Relaxed structures from a DFT study of 4H-SiC (P63mc) with Bi on 2.78% of the C sites (1.3×10²¹ cm⁻³); periodic array of neutral dopants, site beside 4 Si (hexagonal), at the undoped r2SCAN lattice

They can include metastable forms, forms that only their symmetry keeps from distorting, and reference structures, such as a clean host or a free molecule. Many lattices were held, and may come from another functional.

A doped cell (1 Bi, 35 C and 36 Si atoms, net moment 0.2 μB), relaxed in r2SCAN on the undoped crystal's lattice:
72
Lattice="9.2335 0 0 -4.6167 7.9964 0 0 0 10.0772" pbc="T T T"
Si 4.617 2.665 0.022
Si 0 5.331 0.002
Bi 0 0 1.823
C 3.138 0.013 1.883
C 6.095 0.013 1.883
C 1.58 2.711 1.883
C 4.617 2.665 1.907
C 7.654 2.711 1.883
C 0 5.331 1.882
C 3.059 5.273 1.883
C 6.175 5.273 1.883
Si 3.084 1.781 2.533
Si 6.149 1.781 2.533
Si -1.544 4.44 2.508
Si 1.544 4.44 2.508
Si 4.617 4.435 2.533
Si 0 7.113 2.508
Si 0 2.178 2.68
Si -2.731 6.908 2.68
Si 2.731 6.908 2.68
C 3.074 1.775 4.428
C 6.16 1.775 4.428
C -1.538 4.443 4.404
C 1.538 4.443 4.404
C 4.617 4.447 4.428
C 0 7.107 4.404
C 0 1.831 4.505
C -3.031 7.081 4.505
C 3.031 7.081 4.505
Si 0 0 5.029
Si 4.617 2.665 5.047
Si 0 5.331 5.034
Si 3.108 0.002 5.07
Si 6.126 0.002 5.07
Si 1.556 2.691 5.07
Si 7.678 2.691 5.07
Si 3.064 5.304 5.07
Si 6.169 5.304 5.07
C 0 0 6.933
C -1.55 2.69 6.93
C 1.55 2.69 6.93
C 4.617 2.665 6.937
C -3.062 5.309 6.93
C 0 5.331 6.926
C 3.062 5.309 6.93
C -1.512 7.994 6.93
C 1.512 7.994 6.93
Si 1.586 0.916 7.493
Si 7.648 0.916 7.493
Si 4.617 6.165 7.493
Si 4.617 0.896 7.579
Si 0 3.558 7.56
Si 3.085 3.55 7.579
Si 6.149 3.55 7.579
Si -1.536 6.218 7.56
Si 1.536 6.218 7.56
C 1.592 0.919 9.354
C 7.642 0.919 9.354
C 4.617 6.158 9.354
C 4.617 0.893 9.463
C 0 3.554 9.453
C 3.081 3.552 9.463
C 6.152 3.552 9.463
C -1.539 6.22 9.453
C 1.539 6.22 9.453
Si 0 0 9.552
Si 3.083 0 10.069
Si 6.15 0 10.069
Si -1.542 2.67 10.069
Si 1.542 2.67 10.069
Si -3.075 5.326 10.069
Si 3.075 5.326 10.069

A doped cell (1 Bi, 35 C and 36 Si atoms), relaxed in r2SCAN on the undoped crystal's lattice:
72
Lattice="9.2335 0 0 -4.6167 7.9964 0 0 0 10.0772" pbc="T T T"
Si 3.078 0.003 0.01
Si -1.539 2.668 0
Si 1.541 2.665 0.01
Si 4.614 2.665 0.01
Si -3.076 5.331 0
Si -0.002 5.33 0
C 0.049 0.029 1.788
C 6.106 0.029 1.788
C 3.078 5.275 1.788
C 3.078 0.003 1.887
C -1.539 2.665 1.894
C 1.54 2.665 1.887
C 4.615 2.665 1.887
C -3.079 5.332 1.894
C 0.001 5.332 1.894
Si 3.078 7.108 2.064
Si 0.007 1.779 2.507
Si 3.078 1.778 2.518
Si 6.148 1.779 2.507
Si -1.539 4.443 2.528
Si 1.541 4.436 2.507
Si 4.614 4.436 2.507
Si -3.073 7.114 2.507
Si -0.005 7.114 2.507
C 0.026 1.835 4.405
C 3.078 1.777 4.409
C 6.13 1.836 4.405
C -1.539 4.443 4.416
C 1.502 4.392 4.405
C 4.654 4.392 4.405
C -3.015 7.102 4.405
C -0.063 7.102 4.405
Bi 3.077 7.108 4.412
Si 3.078 0.001 5.041
Si -1.539 2.673 5.042
Si 1.54 2.666 5.041
Si 4.616 2.666 5.041
Si -3.072 5.328 5.042
Si -0.006 5.328 5.042
Si 0.361 0.209 5.21
Si 5.794 0.21 5.21
Si 3.078 4.913 5.211
C -1.539 2.669 6.924
C 1.537 2.667 6.933
C 4.618 2.667 6.933
C -3.075 5.33 6.924
C -0.003 5.33 6.924
C -1.539 7.995 6.932
C 0.044 0.026 7.023
C 6.112 0.026 7.023
C 3.078 5.281 7.024
Si 1.575 0.91 7.597
Si 4.58 0.91 7.597
Si 7.694 0.904 7.563
Si 3.078 3.512 7.597
Si 0.001 3.554 7.559
Si 6.154 3.554 7.559
Si -1.539 6.222 7.559
Si 1.526 6.213 7.563
Si 4.63 6.213 7.563
C 7.694 0.897 9.443
C 1.532 6.216 9.443
C 4.624 6.216 9.443
C 1.572 0.909 9.455
C 4.583 0.909 9.455
C 3.078 3.516 9.455
C 0.002 3.553 9.456
C 6.154 3.553 9.456
C -1.539 6.222 9.456
Si 0.036 0.021 10.005
Si 6.119 0.022 10.006
Si 3.078 5.29 10.006
